Relaxed structures: V on SiGe(110)

The contact is strained to fit the semiconductor's face, in one or more orientations, and the learned potential PET-MAD chose the terminations. DFT then relaxed each cell, with the semiconductor's middle held.

A periodic cell with two interfaces (Ge62Si63V115), relaxed in r2SCAN:
240
Lattice="-7.8412 5.5446 0 -3.9206 -11.0892 0 -0.9201 4.738 37.7564" pbc="T T T"
Si -5.881 -8.317 0
Ge -7.841 -6.931 0
Ge -3.921 -6.931 0
Si -9.802 -2.772 0
Si -5.881 -2.772 0
Si -1.96 -2.772 0
Ge -7.841 -1.386 0
Ge -3.921 -1.386 0
Si -5.881 2.772 0
Ge -7.841 4.158 0
Si -7.841 -5.545 1.96
Si -3.921 -5.545 1.96
Ge -9.802 -4.158 1.96
Ge -5.881 -4.158 1.96
Ge -1.96 -4.158 1.96
Si -7.841 0 1.96
Si -3.921 0 1.96
Ge -5.881 1.386 1.96
Ge -1.96 1.386 1.96
Si -7.841 5.545 1.96
Si -5.881 -8.317 3.921
Ge -7.841 -6.931 3.921
Ge -3.921 -6.931 3.921
Si -9.802 -2.772 3.921
Si -5.881 -2.772 3.921
Si -1.96 -2.772 3.921
Ge -7.841 -1.386 3.921
Ge -3.921 -1.386 3.921
Si -5.881 2.772 3.921
Ge -7.841 4.158 3.921
Si -7.795 -5.53 5.844
Ge -9.814 -4.212 5.84
Si -3.948 0.068 5.821
Si -7.835 -0.03 5.886
Ge -5.931 1.449 5.889
Ge -1.978 1.447 5.867
Si -7.897 5.544 5.89
Si -3.877 -5.596 5.975
Ge -5.828 -4.156 5.983
Ge -1.941 -4.169 5.961
Ge -4.034 -1.466 7.615
Ge -7.767 -1.608 7.69
Si -5.953 3.009 7.785
Si -5.858 -8.265 7.86
Ge -7.858 -6.783 7.883
Si -9.709 -2.993 7.899
Ge -3.812 -7.041 7.997
Si -2.078 -2.766 7.979
Ge -8.066 4.341 8.007
Si -5.82 -2.956 8.141
Ge -1.504 0.912 9.249
Ge -8.804 -4.865 9.31
Si -3.72 -0.001 9.426
Ge -5.72 1.333 9.406
Si -7.636 -0.104 9.498
Ge -2.641 -3.739 10.245
Ge -3.635 -6.035 10.34
V -5.22 -3.377 10.836
Ge -3.804 3.476 11.199
Ge -7.908 4.121 11.249
Si -7.881 -3.866 11.328
Si -9.64 -2.172 11.298
Si -7 1.839 11.337
Si -9.606 -5.821 11.428
Ge -6.68 -1.317 11.426
Ge -3.654 -1.3 11.402
V -8.975 0.155 11.456
Si -5.837 -5.731 11.586
Ge -1.802 1.342 11.631
V -3.431 -3.422 12.977
V -9.599 -3.81 13.222
V -6.417 -3.551 13.192
V -11.12 -1.649 13.181
V -2.004 -0.814 13.237
V -3.864 1.069 13.167
V -8.463 2.618 13.241
V -5.506 3.018 13.188
V -6.257 -7.695 13.331
V -7.859 -5.726 13.296
V -8.23 -1.685 13.418
V -5.13 -1.3 13.385
V -6.9 0.562 13.397
V -6.992 5.036 13.469
Si -0.534 1.586 13.637
Si -4.979 -5.486 13.764
Si -9.613 0.375 13.753
V -4.979 -3.403 15.33
V -3.577 -1.06 15.299
V -5.173 0.874 15.293
V -9.857 2.508 15.298
V -6.834 2.863 15.342
V -3.858 3.149 15.313
V -4.769 -7.563 15.373
V -8.001 -3.651 15.403
V -6.536 -1.457 15.439
V -2.304 1.28 15.419
V -8.46 4.847 15.369
V -5.439 5.141 15.392
V -9.585 -1.688 15.467
V -6.505 -5.647 15.583
V -3.387 -5.298 15.596
V -10.862 -3.927 15.571
V -8.111 0.559 15.63
V -3.469 -3.15 17.444
V -2.072 -0.878 17.403
V -7.908 -5.827 17.519
V -6.452 -3.507 17.487
V -11.088 -1.876 17.535
V -5.018 -1.236 17.452
V -6.625 0.74 17.527
V -3.687 1.061 17.466
V -0.711 1.399 17.534
V -8.301 2.702 17.486
V -5.324 2.988 17.457
V -2.331 3.312 17.494
V -6.952 4.945 17.49
V -4.889 -5.457 17.581
V -9.448 -3.832 17.576
V -8.042 -1.566 17.562
V -9.667 0.435 17.604
V -3.567 -1.061 19.539
V -6.344 -5.643 19.613
V -3.351 -5.316 19.644
V -7.945 -3.667 19.587
V -4.949 -3.338 19.575
V -9.563 -1.706 19.644
V -6.543 -1.388 19.594
V -8.174 0.589 19.608
V -5.171 0.901 19.562
V -2.177 1.229 19.61
V -9.795 2.543 19.605
V -6.797 2.873 19.596
V -3.791 3.172 19.604
V -8.414 4.797 19.598
V -5.418 5.106 19.589
V -7.043 7.087 19.636
V -4.736 -7.598 19.65
V -6.466 -3.504 21.636
V -6.689 0.775 21.647
V -7.849 -5.794 21.721
V -4.852 -5.514 21.744
V -9.509 -3.843 21.683
V -3.41 -3.177 21.655
V -11.07 -1.889 21.747
V -8.075 -1.517 21.738
V -5.055 -1.21 21.651
V -2.046 -0.903 21.675
V -9.704 0.398 21.695
V -3.645 1.072 21.689
V -8.293 2.721 21.741
V -5.33 3.034 21.694
V -2.31 3.317 21.724
V -6.933 4.981 21.722
V -8.531 6.911 21.765
V -8.095 -3.634 23.641
V -4.861 -3.357 23.613
V -6.622 -1.346 23.727
V -8.266 0.615 23.724
V -5.096 0.925 23.686
V -4.718 -7.612 23.82
V -6.373 -5.644 23.806
V -9.629 -1.674 23.846
V -3.561 -1.062 23.766
V -11.2 0.207 23.833
V -9.833 2.526 23.823
V -3.893 3.188 23.757
V -8.445 4.814 23.814
V -5.463 5.16 23.82
V -2.219 1.196 23.879
V -6.804 2.869 23.855
V -7.067 7.104 23.857
Ge -6.414 -3.46 25.515
Si -6.585 0.909 25.596
V -5.291 -1.186 25.773
Ge -2.401 3.222 25.819
V -3.674 -3.203 25.863
V -8.037 -1.433 25.864
V -2.211 -0.987 25.95
V -8.298 2.688 25.882
V -6.915 4.989 25.9
V -3.83 5.369 25.875
V -4.997 -5.506 25.954
V -9.425 -3.745 25.954
V -11.254 -1.912 26.049
V -9.769 0.433 25.971
V -5.228 3.135 26.019
V -8.689 6.77 25.98
V -3.923 0.943 26.111
Si -7.587 -3.58 27.562
Si -9.911 2.459 27.603
Si -4.007 -1.257 27.728
Ge -7.789 0.515 27.662
Si -9.545 -1.562 27.773
Si -8.223 4.349 27.807
Ge -5.443 5.4 27.809
Si -7.188 7.198 27.774
Ge -11.389 0.369 27.989
Ge -2.163 0.504 28.05
Ge -6.031 -6.402 28.171
Ge -4.813 2.117 28.525
Si -4.294 4.275 29.485
Si -6.87 1.552 29.676
Si -6.86 -3.359 29.801
Ge -4.769 -2.104 29.867
Si -10.73 1.936 29.887
Ge -8.924 -2.113 30.032
Si -2.845 1.704 29.953
Ge -8.552 3.275 29.986
Ge -1.113 3.365 30.037
Si -6.953 7.593 30.053
Ge -6.823 -4.833 31.809
Si -4.792 4.772 31.783
Si -4.918 -6.277 31.911
Si -4.846 -0.841 31.891
Si -8.796 -0.746 31.942
Ge -6.786 0.546 31.862
Ge -10.745 0.594 31.89
Si -8.717 4.706 31.91
Ge -6.803 6.096 31.889
Ge -2.88 0.48 31.96
Si -6.801 -3.579 33.836
Ge -8.761 -2.193 33.836
Ge -4.841 -2.193 33.836
Si -10.722 1.966 33.836
Si -6.801 1.966 33.836
Si -2.88 1.966 33.836
Ge -8.761 3.352 33.836
Ge -4.841 3.352 33.836
Si -6.801 7.51 33.836
Ge -8.761 8.896 33.836
Si -4.841 -6.351 35.796
Ge -6.801 -4.965 35.796
Si -8.761 -0.807 35.796
Si -4.841 -0.807 35.796
Ge -10.722 0.58 35.796
Ge -6.801 0.58 35.796
Ge -2.88 0.58 35.796
Si -8.761 4.738 35.796
Si -4.841 4.738 35.796
Ge -6.801 6.124 35.796
